Relaxed surfaces of TiCuRh2 (Fm-3m)

Miller indices refer to the conventional cell with roughly a = 6.0 Å. A slab's termination, or an adsorbate's site, needn't be the most stable one. Unless it was free, the lattice is the bulk crystal's, which may come from another functional.

A (110) slab (7 Cu, 14 Rh and 7 Ti atoms), relaxed in r2SCAN+rVV10:
28
Lattice="4.2343 0 0 0 5.9883 0 0 0 27.403" pbc="T T F"
Cu 0 2.994 7.202
Rh 2.117 1.583 7.44
Rh 2.117 4.405 7.44
Ti 0 0 7.508
Cu 2.117 0 9.449
Rh 0 1.524 9.441
Rh 0 4.465 9.441
Ti 2.117 2.994 9.532
Ti 0 0 11.564
Rh 2.117 1.486 11.59
Cu 0 2.994 11.595
Rh 2.117 4.502 11.59
Cu 2.117 0 13.702
Rh 0 1.488 13.702
Ti 2.117 2.994 13.702
Rh 0 4.5 13.702
Ti 0 0 15.839
Rh 2.117 1.486 15.813
Cu 0 2.994 15.808
Rh 2.117 4.502 15.813
Ti 2.117 2.994 17.871
Cu 2.117 0 17.954
Rh 0 1.524 17.962
Rh 0 4.465 17.962
Ti 0 0 19.895
Rh 2.117 1.583 19.963
Rh 2.117 4.405 19.963
Cu 0 2.994 20.201

A (210) slab (16 Cu, 32 Rh and 16 Ti atoms), relaxed in r2SCAN+rVV10:
64
Lattice="5.9883 0 0 0 13.3901 0 0 0 25.4121" pbc="T T F"
Cu 2.994 0.102 7.352
Ti 0 13.263 7.639
Rh 1.583 11.484 8.104
Rh 4.405 11.484 8.104
Rh 1.424 4.753 8.253
Rh 4.564 4.753 8.253
Cu 0 2.664 8.497
Cu 2.994 9.369 8.563
Ti 2.994 2.911 8.721
Ti 0 9.416 8.799
Rh 1.55 7.394 9.234
Rh 4.439 7.394 9.234
Rh 1.536 0.769 9.318
Rh 4.452 0.769 9.318
Cu 0 12.111 10.035
Cu 2.994 5.426 10.14
Ti 0 5.498 10.147
Ti 2.994 12.086 10.109
Rh 1.46 3.354 10.669
Rh 4.528 3.354 10.669
Rh 1.501 10.041 10.66
Rh 4.487 10.041 10.66
Cu 0 7.97 11.214
Ti 2.994 7.962 11.234
Ti 0 1.332 11.344
Cu 2.994 1.363 11.37
Rh 1.504 12.728 12.062
Rh 4.484 12.728 12.062
Rh 1.491 6.041 12.172
Rh 4.497 6.041 12.172
Cu 0 4.013 12.721
Ti 2.994 4.003 12.69
Ti 0 10.726 12.722
Cu 2.994 10.716 12.692
Rh 1.503 8.689 13.24
Rh 4.485 8.689 13.24
Rh 1.49 2.001 13.35
Rh 4.498 2.001 13.35
Cu 0 13.366 14.042
Ti 2.994 0.007 14.068
Ti 0 6.767 14.178
Cu 2.994 6.759 14.199
Rh 1.534 11.376 14.743
Rh 4.454 11.376 14.743
Rh 1.493 4.688 14.752
Rh 4.495 4.688 14.752
Ti 0 2.643 15.303
Ti 2.994 9.231 15.265
Cu 0 9.303 15.272
Cu 2.994 2.619 15.377
Rh 1.458 0.57 16.094
Rh 4.53 0.57 16.094
Rh 1.444 7.335 16.178
Rh 4.544 7.335 16.178
Ti 2.994 5.313 16.613
Ti 0 11.818 16.691
Cu 0 5.36 16.849
Cu 2.994 12.065 16.916
Rh 1.57 9.977 17.159
Rh 4.418 9.977 17.159
Rh 1.411 3.245 17.309
Rh 4.577 3.245 17.309
Ti 2.994 1.466 17.773
Cu 0 1.237 18.06

A (100) slab (5 Cu, 10 Rh and 5 Ti atoms), relaxed in r2SCAN+rVV10 with the first 8 atoms held:
20
Lattice="4.2343 0 0 0 4.2343 0 0 0 28.1736" pbc="T T F"
Ti 0 0 11.841
Cu 2.117 2.117 11.841
Rh 2.117 0 13.338
Rh 0 2.117 13.338
Cu 0 0 14.835
Ti 2.117 2.117 14.835
Rh 2.117 0 16.332
Rh 0 2.117 16.332
Rh 2.117 0 7.491
Rh 0 2.117 7.491
Ti 2.117 2.117 8.793
Cu 0 0 8.858
Rh 2.117 0 10.364
Rh 0 2.117 10.364
Ti 0 0 17.787
Cu 2.117 2.117 17.843
Rh 2.117 0 19.4
Rh 0 2.117 19.4
Ti 2.117 2.117 20.685
Cu 0 0 20.84

A (331) slab (16 Cu, 32 Rh and 16 Ti atoms), relaxed in r2SCAN+rVV10:
64
Lattice="8.4687 0 0 2.1172 9.2285 0 0 0 25.6904" pbc="T T F"
Ti 2.136 9.048 7.697
Cu 2.109 6.227 7.949
Rh 4.224 7.612 7.93
Rh 8.473 7.593 7.913
Cu 6.358 6.186 7.953
Rh 8.485 4.829 8.442
Rh 4.219 4.9 8.467
Ti 6.301 3.386 8.795
Ti 2.148 3.416 8.903
Rh 4.226 1.897 9.133
Rh 8.471 1.929 9.101
Cu 6.363 0.535 9.196
Cu 2.103 0.534 9.26
Rh 6.357 8.331 9.621
Rh 2.115 8.234 9.844
Ti 8.406 6.768 10.139
Ti 4.301 6.803 10.185
Rh 6.357 5.287 10.425
Rh 2.115 5.39 10.448
Cu 4.201 3.874 10.784
Cu 8.507 3.876 10.794
Rh 6.348 2.423 11.063
Rh 2.123 2.378 11.174
Ti 4.248 0.914 11.452
Ti 8.457 0.99 11.525
Rh 4.208 8.775 11.811
Rh 8.498 8.751 11.758
Cu 6.351 7.328 12.044
Cu 2.12 7.268 12.241
Rh 4.254 5.836 12.526
Rh 8.45 5.816 12.514
Ti 2.133 4.397 12.837
Ti 6.336 4.346 12.853
Rh 4.215 2.907 13.165
Rh 8.488 2.927 13.177
Cu 6.348 1.475 13.45
Cu 2.118 1.415 13.647
Rh 6.378 9.197 13.879
Rh 10.557 9.22 13.933
Ti 4.221 7.829 14.238
Ti 8.48 7.753 14.165
Rh 6.345 6.365 14.516
Rh 2.12 6.32 14.627
Cu 4.268 4.869 14.907
Cu 8.431 4.867 14.896
Rh 6.353 3.352 15.242
Rh 2.112 3.456 15.266
Ti 4.167 1.939 15.505
Ti 8.531 1.975 15.551
Rh 6.354 0.509 15.846
Rh 2.111 0.412 16.07
Cu 6.365 8.209 16.43
Cu 2.106 8.208 16.494
Rh 4.243 6.846 16.557
Rh 8.466 6.814 16.589
Ti 6.32 5.327 16.787
Ti 2.168 5.357 16.895
Rh 4.25 3.843 17.224
Rh 8.452 3.914 17.249
Cu 6.359 2.516 17.741
Cu 2.111 2.557 17.737
Rh 4.244 1.13 17.76
Rh 8.464 1.15 17.777
Ti 8.449 8.923 17.993
